Relaxed surfaces of TeGeSb2Al4 (I-42m)

Miller indices refer to the conventional cell with roughly a = 6.1 Å, c = 12.1 Å. A slab's termination, or an adsorbate's site, needn't be the most stable one. Unless it was free, the lattice is the bulk crystal's, which may come from another functional.

A (110) slab (12 Al, 3 Ge, 6 Sb and 3 Te atoms), relaxed in r2SCAN+rVV10 with the first 8 atoms held:
24
Lattice="7.4246 0 0 -2.4722 7.0009 0 0 0 25.1824" pbc="T T F"
Al 3.68 2.649 11.428
Sb 3.712 0 11.611
Sb -1.236 3.5 11.611
Al -1.268 6.149 11.794
Ge 0 0 13.755
Al -0.072 2.453 13.755
Te 2.476 3.5 13.755
Al 2.616 6.252 13.755
Sb -1.147 3.341 7.056
Sb 1.42 6.97 7.056
Al -0.779 5.803 7.817
Al 3.932 2.471 7.941
Al 0.082 2.784 9.378
Al 2.355 5.997 9.378
Te 7.403 0.015 9.491
Ge 2.421 3.539 9.507
Al -1.295 6.168 15.742
Sb 3.685 0.029 15.901
Sb 6.152 3.517 15.901
Al 3.624 2.689 16.212
Al 0.555 2.571 17.544
Al 2.713 5.621 17.544
Te -2.4 6.95 18.095
Ge 2.708 3.336 18.435

A (102) slab (20 Al, 5 Ge, 10 Sb and 5 Te atoms), relaxed in r2SCAN+rVV10:
40
Lattice="6.0638 0 0 0 17.1474 0 0 0 23.0936" pbc="T T F"
Ge 0.163 8.606 6.875
Sb 0.158 4.334 6.984
Sb 0.047 12.898 6.964
Te 6.036 17.116 7.224
Al 5.049 6.639 7.675
Al 5.006 10.583 7.71
Al 4.877 2.275 7.834
Al 4.678 14.858 7.927
Al 1.195 8.642 9.123
Al 1.46 12.949 9.229
Sb 2.898 10.708 9.33
Te 2.919 6.441 9.387
Sb 2.865 2.161 9.471
Al 1.231 4.277 9.456
Ge 2.833 14.974 9.468
Al 1.509 17.023 9.484
Al 4.571 2.257 11.533
Ge 5.975 4.285 11.547
Sb 5.966 8.584 11.488
Te 5.951 12.859 11.547
Al 4.276 15.053 11.483
Al 4.571 6.313 11.561
Al 4.276 10.665 11.611
Sb 5.966 17.133 11.605
Al 1.231 4.293 13.637
Sb 2.865 6.409 13.623
Al 1.509 8.694 13.609
Ge 2.833 10.743 13.626
Te 2.919 2.129 13.707
Sb 2.898 15.01 13.764
Al 1.46 12.769 13.864
Al 1.195 17.076 13.97
Al 4.678 10.859 15.167
Al 4.877 6.296 15.259
Al 5.049 1.931 15.419
Al 5.006 15.135 15.384
Te 6.036 8.602 15.869
Sb 0.158 4.237 16.11
Sb 0.047 12.82 16.129
Ge 0.163 17.112 16.219

A (101) slab (24 Al, 6 Ge, 12 Sb and 6 Te atoms), relaxed in r2SCAN+rVV10 with the first 22 atoms held:
48
Lattice="7.4246 0 0 -2.4722 11.0702 0 0 0 30.5494" pbc="T T F"
Al 0.072 1.77 11.751
Al 2.548 7.305 11.751
Te 4.948 1.108 12.563
Te 0 6.643 12.563
Al 3.744 3.449 13.375
Al -1.204 8.984 13.375
Sb 1.236 2.768 13.919
Sb 3.712 8.304 13.919
Al -0.14 4.903 14.695
Al 2.337 10.438 14.695
Ge 4.948 4.429 15.275
Ge 0 9.964 15.275
Al 1.268 0.952 15.855
Al 3.744 6.487 15.855
Sb 6.184 0.555 16.631
Sb 1.236 6.09 16.631
Al 5.02 2.878 17.175
Al 0.072 8.413 17.175
Te 2.472 2.215 17.986
Te 4.948 7.751 17.986
Al 1.268 4.557 18.798
Al 3.744 10.092 18.798
Te 4.958 11.018 7.064
Sb -1.455 7.014 8.146
Sb 3.664 1.474 8.165
Al 6.264 1.771 8.444
Al 0.75 8.073 8.796
Al 4.897 9.355 9.043
Al 2.453 3.3 9.578
Ge 0.031 3.374 9.846
Ge 2.606 8.994 9.961
Al -1.177 5.466 10.349
Al 1.231 11.041 10.365
Sb 3.747 4.989 11.168
Sb -1.264 10.478 11.168
Sb 6.163 3.878 19.396
Sb 1.224 9.384 19.365
Al 2.397 0.495 20.163
Al 4.895 6.118 20.215
Ge 2.445 5.813 20.572
Ge -2.421 11.038 20.733
Al 5.848 1.762 20.985
Al 1.128 7.734 21.498
Al 2.998 3.794 21.662
Al 4.599 9.083 22.171
Sb 3.647 1.42 22.412
Sb -1.276 6.983 22.375
Te 2.388 8.911 23.451

A (211) slab (16 Al, 4 Ge, 8 Sb and 4 Te atoms), relaxed in r2SCAN+rVV10 with the first 12 atoms held:
32
Lattice="7.4246 0 0 -0.004 11.3429 0 0 0 24.3565" pbc="T T F"
Sb 6.184 5.671 10.448
Al 3.676 6.391 10.939
Te 4.948 1.62 11.11
Al 2.4 2.59 11.506
Sb 3.708 8.912 11.771
Al 1.2 9.77 11.924
Ge 2.472 4.861 12.433
Al 0.136 5.554 12.716
Sb 1.236 0.81 13.094
Al 6.153 1.529 13.586
Te 7.421 8.101 13.756
Al 4.872 9.071 14.152
Ge 4.809 2.575 7.039
Sb 4.043 11.283 7.536
Al 2.954 3.769 8.083
Te 2.679 6.481 8.379
Al 1.689 11.31 8.681
Sb 1.002 2.444 9.206
Al 5.893 3.274 9.189
Al 0.389 7.41 9.34
Ge 0.029 9.784 9.709
Al 5.019 10.48 9.916
Sb 6.209 4.06 14.499
Al 3.71 5.012 14.597
Ge 4.724 0.085 14.994
Al 2.35 0.691 15.531
Sb 4.052 7.293 15.957
Al 0.673 5.142 16.069
Al 1.471 7.762 16.055
Te 2.561 3.298 16.5
Al 6.494 10.849 16.452
Sb 1.344 10.212 17.383
